Relaxed surfaces of S4AlGa2 (R-3m)

Miller indices refer to the conventional cell with roughly a = 3.6 Å, c = 77.5 Å. A slab's termination, or an adsorbate's site, needn't be the most stable one. Unless it was free, the lattice is the bulk crystal's, which may come from another functional.

A (0001) slab (2 Al, 4 Ga and 8 S atoms), relaxed in r2SCAN+rVV10:
14
Lattice="3.5736 0 0 -1.7868 3.0948 0 0 0 36.5767" pbc="T T F"
S 0 0 6.97
Al 0 2.063 8.067
S 1.787 1.032 9.563
Ga 1.787 1.032 11.754
S 0 0 12.801
S 1.787 1.032 15.998
Ga 0 0 17.072
Ga 0 0 19.504
S 0 2.063 20.579
S 0 0 23.776
Ga 0 2.063 24.823
S 0 2.063 27.014
Al 1.787 1.032 28.509
S 0 0 29.607

A (0001) slab (4 Al, 8 Ga and 16 S atoms), relaxed in r2SCAN+rVV10 with the first 14 atoms held:
28
Lattice="3.5736 0 0 -1.7868 3.0948 0 0 0 62.4095" pbc="T T F"
Ga 0 0 19.504
S 0 2.063 20.579
S 0 0 23.776
Ga 0 2.063 24.823
S 0 2.063 27.014
Al 1.787 1.032 28.509
S 0 0 29.607
S 0 2.063 32.803
Al 1.787 1.032 33.9
S 0 0 35.396
Ga 0 0 37.587
S 0 2.063 38.633
S 0 0 41.831
Ga 0 2.063 42.905
S 0 0 6.97
Al 0 2.063 8.067
S 1.787 1.032 9.563
Ga 1.787 1.032 11.754
S 0 0 12.801
S 1.787 1.032 15.998
Ga 0 0 17.072
Ga 0 2.063 45.337
S 1.787 1.032 46.412
S 0 2.063 49.609
Ga 1.787 1.032 50.656
S 1.787 1.032 52.846
Al 0 0 54.342
S 0 2.063 55.44
